Relaxed structures: I4/mcm Ta2Si(101) on I4/mmm La2BiO2(103)

6 cells of Ta2Si(101) on 4 of La2BiO2(103), with [10-1] along [010]; the film is strained by +2.0% and +1.0% in the plane and −0.9% along its normal. The learned potential PET-MAD placed the film on the substrate, for up to three pairs of terminations. DFT then relaxed up to 6 Å on each side of the interface, with the rest of the substrate held and the rest of the film rigid, and the same atoms of each slab alone.

The interface (16 Bi, 32 La, 32 O, 36 Si and 72 Ta atoms), relaxed in r2SCAN+rVV10:
188
Lattice="-8.1156 0 0 0 -18.6501 0 0 0 35.84" pbc="T T F"
O -4.062 -14.878 6.62
O -0.004 -14.878 6.62
O -6.091 -5.553 6.62
O -2.033 -5.553 6.62
La -6.093 -13.939 7.276
La -2.035 -13.939 7.276
La -4.064 -4.614 7.276
La -0.006 -4.614 7.276
La -4.064 -17.045 7.498
La -0.007 -17.045 7.498
La -6.093 -7.72 7.498
La -2.036 -7.72 7.498
Bi -4.066 -10.978 7.695
Bi -0.008 -10.978 7.695
Bi -6.095 -1.653 7.695
Bi -2.037 -1.653 7.695
O -6.091 -16.134 8.155
O -2.034 -16.134 8.155
O -4.062 -6.809 8.155
O -0.005 -6.809 8.155
O -4.06 -17.256 9.769
O -0.002 -17.256 9.769
O -6.089 -7.931 9.769
O -2.031 -7.931 9.769
Bi -4.064 -13.164 10.259
Bi -0.006 -13.164 10.259
Bi -6.093 -3.839 10.259
Bi -2.035 -3.839 10.259
La -6.091 -10.209 10.536
La -2.034 -10.209 10.536
La -4.062 -0.884 10.536
La -0.005 -0.884 10.536
La -6.092 -16.352 10.596
La -2.034 -16.352 10.596
La -4.063 -7.027 10.596
La -0.005 -7.027 10.596
O -6.089 -18.574 11.308
O -2.031 -18.574 11.308
O -4.06 -9.249 11.308
O -0.002 -9.249 11.308
O -6.036 -10.64 12.839
O -4.124 -1.329 12.825
O -0.059 -1.329 12.836
O -1.964 -10.629 12.851
Bi -7.986 -15.899 13.415
La -1.872 -12.966 13.421
La -5.971 -12.976 13.486
Bi -6.294 -6.651 13.546
La -4.216 -3.627 13.47
La -0.145 -3.638 13.494
Bi -3.972 -15.993 13.614
La -8.058 -9.693 13.637
La -4.016 -9.727 13.623
Bi -2.137 -6.685 13.617
La -6.139 -0.371 13.643
La -2.079 -0.389 13.604
O -3.923 -12.039 14.237
O -7.993 -11.984 14.303
O -6.238 -2.691 14.29
O -2.161 -2.688 14.285
O -1.772 -13.475 15.722
O -5.883 -13.5 15.804
O -4.318 -4.116 15.773
O -0.258 -4.097 15.844
La -1.628 -15.806 16.341
La -4.558 -6.457 16.35
La -3.815 -12.674 16.473
Bi -3.93 -0.021 16.521
La -7.938 -12.461 16.587
La -6.283 -3.175 16.598
La -2.284 -3.124 16.567
La -5.699 -15.71 16.664
La -0.454 -6.27 16.686
Bi -7.827 -0.105 16.894
Bi -5.878 -9.832 17.018
Bi -2.21 -9.393 17.124
O -7.806 -14.757 17.255
O -2.634 -5.498 17.315
O -6.487 -5.365 17.509
O -3.411 -14.857 17.557
Ta -3.572 -17.883 19.241
Ta -7.735 -14.715 19.235
Ta -3.821 -11.138 19.232
Ta -7.516 -8.623 19.197
Ta -3.238 -5.479 19.211
Ta -7.878 -1.789 19.235
Si -1.144 -16.792 19.417
Si -5.246 -13.464 19.377
Si -1.101 -10.622 19.382
Si -4.987 -7.461 19.391
Si -0.897 -4.086 19.383
Si -5.247 -1.211 19.36
Ta -2.837 -14.746 19.508
Ta -6.567 -5.373 19.529
Ta -6.763 -17.688 19.807
Ta -6.732 -11.357 19.803
Ta -2.561 -8.311 19.912
Ta -2.695 -2.095 19.901
Ta -5.193 -15.656 20.935
Ta -0.985 -6.274 20.93
Ta -1.137 -12.693 20.95
Ta -5.141 -3.32 20.956
Ta -5.079 -9.467 21.073
Ta -1.117 -0.141 21.094
Si -6.755 -13.546 21.35
Si -6.682 -7.336 21.309
Si -2.72 -16.644 21.354
Si -2.605 -10.481 21.374
Si -2.637 -4.249 21.376
Si -6.705 -1.137 21.384
Ta -4.283 -12.524 21.673
Ta -0.194 -9.44 21.685
Ta -0.19 -3.211 21.737
Ta -4.315 -0.115 21.732
Ta -0.286 -15.665 21.762
Ta -4.273 -6.343 21.755
Ta -6.762 -11.477 22.948
Ta -2.689 -8.367 22.949
Ta -6.793 -17.677 22.951
Ta -2.738 -14.561 22.952
Ta -6.731 -5.247 22.951
Ta -2.691 -2.162 22.955
Si -4.349 -16.651 23.273
Si -0.271 -13.551 23.288
Si -4.296 -10.463 23.315
Si -0.24 -7.33 23.261
Si -4.295 -4.231 23.289
Si -0.248 -1.125 23.326
Ta -1.919 -17.688 23.649
Ta -5.955 -14.577 23.639
Ta -1.879 -11.492 23.632
Ta -5.928 -8.372 23.628
Ta -5.933 -2.168 23.637
Ta -1.857 -5.262 23.658
Ta -0.265 -15.694 24.874
Ta -4.323 -12.585 24.874
Ta -0.265 -9.477 24.874
Ta -4.323 -6.369 24.874
Ta -0.265 -3.26 24.874
Ta -4.323 -0.152 24.874
Si -5.923 -16.692 25.235
Si -1.865 -13.584 25.235
Si -5.923 -10.476 25.235
Si -1.865 -7.367 25.235
Si -5.923 -4.259 25.235
Si -1.865 -1.15 25.235
Ta -3.445 -15.693 25.591
Ta -7.503 -12.585 25.591
Ta -3.445 -9.476 25.591
Ta -7.503 -6.368 25.591
Ta -3.445 -3.259 25.591
Ta -7.503 -0.151 25.591
Ta -1.877 -17.696 26.81
Ta -5.934 -14.588 26.81
Ta -1.877 -11.48 26.81
Ta -5.934 -8.371 26.81
Ta -1.877 -5.263 26.81
Ta -5.934 -2.155 26.81
Si -7.57 -16.697 27.137
Si -3.513 -13.588 27.137
Si -7.57 -10.48 27.137
Si -3.513 -7.372 27.137
Si -7.57 -4.263 27.137
Si -3.513 -1.155 27.137
Ta -5.065 -17.675 27.52
Ta -1.007 -14.567 27.52
Ta -5.065 -11.458 27.52
Ta -1.007 -8.35 27.52
Ta -5.065 -5.242 27.52
Ta -1.007 -2.133 27.52
Ta -3.428 -15.726 28.613
Ta -7.486 -12.618 28.613
Ta -3.428 -9.509 28.613
Ta -7.486 -6.401 28.613
Ta -3.428 -3.293 28.613
Ta -7.486 -0.184 28.613
Ta -6.524 -15.622 29.187
Ta -2.466 -12.514 29.187
Ta -6.524 -9.405 29.187
Ta -2.466 -6.297 29.187
Ta -6.524 -3.189 29.187
Ta -2.466 -0.08 29.187
Si -0.918 -16.668 29.258
Si -4.975 -13.56 29.258
Si -0.918 -10.451 29.258
Si -4.975 -7.343 29.258
Si -0.918 -4.234 29.258
Si -4.975 -1.126 29.258

The strained slab of I4/mcm Ta2Si(101) alone (36 Si and 72 Ta atoms), relaxed in r2SCAN+rVV10:
108
Lattice="-8.1156 0 0 0 -18.6501 0 0 0 23.04" pbc="T T F"
Si -1.129 -16.681 6.507
Si -5.187 -13.573 6.507
Si -1.13 -10.464 6.506
Si -5.188 -7.356 6.506
Si -1.129 -4.247 6.506
Si -5.187 -1.139 6.506
Ta -3.579 -17.772 6.574
Ta -7.637 -14.665 6.574
Ta -3.578 -11.558 6.574
Ta -7.636 -8.449 6.574
Ta -3.576 -5.342 6.574
Ta -7.634 -2.233 6.574
Ta -6.76 -17.643 7.13
Ta -2.702 -14.535 7.13
Ta -6.76 -11.426 7.131
Ta -2.703 -8.318 7.131
Ta -6.76 -5.209 7.131
Ta -2.703 -2.101 7.131
Ta -5.138 -15.68 8.211
Ta -1.081 -12.572 8.211
Ta -5.139 -9.463 8.211
Ta -1.081 -6.355 8.211
Ta -5.138 -3.247 8.21
Ta -1.08 -0.138 8.211
Si -2.642 -16.66 8.621
Si -6.7 -13.551 8.621
Si -2.642 -10.443 8.62
Si -6.7 -7.335 8.62
Si -2.642 -4.227 8.62
Si -6.7 -1.118 8.621
Ta -0.211 -15.659 8.947
Ta -4.27 -12.55 8.948
Ta -0.212 -9.442 8.948
Ta -4.27 -6.334 8.948
Ta -0.212 -3.225 8.947
Ta -4.269 -0.117 8.947
Ta -6.754 -17.683 10.209
Ta -2.697 -14.574 10.209
Ta -6.754 -11.466 10.209
Ta -2.696 -8.358 10.209
Ta -6.754 -5.249 10.209
Ta -2.696 -2.141 10.209
Si -4.298 -16.663 10.529
Si -0.241 -13.554 10.529
Si -4.299 -10.446 10.529
Si -0.241 -7.338 10.529
Si -4.299 -4.229 10.529
Si -0.241 -1.121 10.529
Ta -1.86 -17.689 10.887
Ta -5.918 -14.581 10.887
Ta -1.86 -11.472 10.887
Ta -5.918 -8.364 10.887
Ta -1.86 -5.255 10.887
Ta -5.918 -2.147 10.887
Ta -0.232 -15.693 12.123
Ta -4.289 -12.584 12.123
Ta -0.232 -9.476 12.123
Ta -4.289 -6.367 12.123
Ta -0.232 -3.259 12.123
Ta -4.289 -0.151 12.123
Si -5.889 -16.691 12.483
Si -1.831 -13.583 12.483
Si -5.889 -10.475 12.483
Si -1.831 -7.366 12.483
Si -5.889 -4.258 12.483
Si -1.831 -1.149 12.483
Ta -3.412 -15.692 12.839
Ta -7.47 -12.584 12.839
Ta -3.412 -9.475 12.839
Ta -7.47 -6.367 12.839
Ta -3.412 -3.258 12.839
Ta -7.47 -0.15 12.839
Ta -1.843 -17.695 14.058
Ta -5.901 -14.587 14.058
Ta -1.843 -11.479 14.058
Ta -5.901 -8.37 14.058
Ta -1.843 -5.262 14.058
Ta -5.901 -2.154 14.058
Si -7.537 -16.696 14.385
Si -3.479 -13.587 14.385
Si -7.537 -10.479 14.385
Si -3.479 -7.371 14.385
Si -7.537 -4.262 14.385
Si -3.479 -1.154 14.385
Ta -5.031 -17.674 14.768
Ta -0.973 -14.566 14.768
Ta -5.031 -11.457 14.768
Ta -0.973 -8.349 14.768
Ta -5.031 -5.24 14.768
Ta -0.973 -2.132 14.768
Ta -3.394 -15.725 15.861
Ta -7.452 -12.617 15.861
Ta -3.394 -9.508 15.861
Ta -7.452 -6.4 15.861
Ta -3.394 -3.292 15.861
Ta -7.452 -0.183 15.861
Ta -6.491 -15.621 16.435
Ta -2.433 -12.513 16.435
Ta -6.491 -9.404 16.435
Ta -2.433 -6.296 16.435
Ta -6.491 -3.188 16.435
Ta -2.433 -0.079 16.435
Si -0.884 -16.667 16.506
Si -4.942 -13.559 16.506
Si -0.884 -10.45 16.506
Si -4.942 -7.342 16.506
Si -0.884 -4.234 16.506
Si -4.942 -1.125 16.506
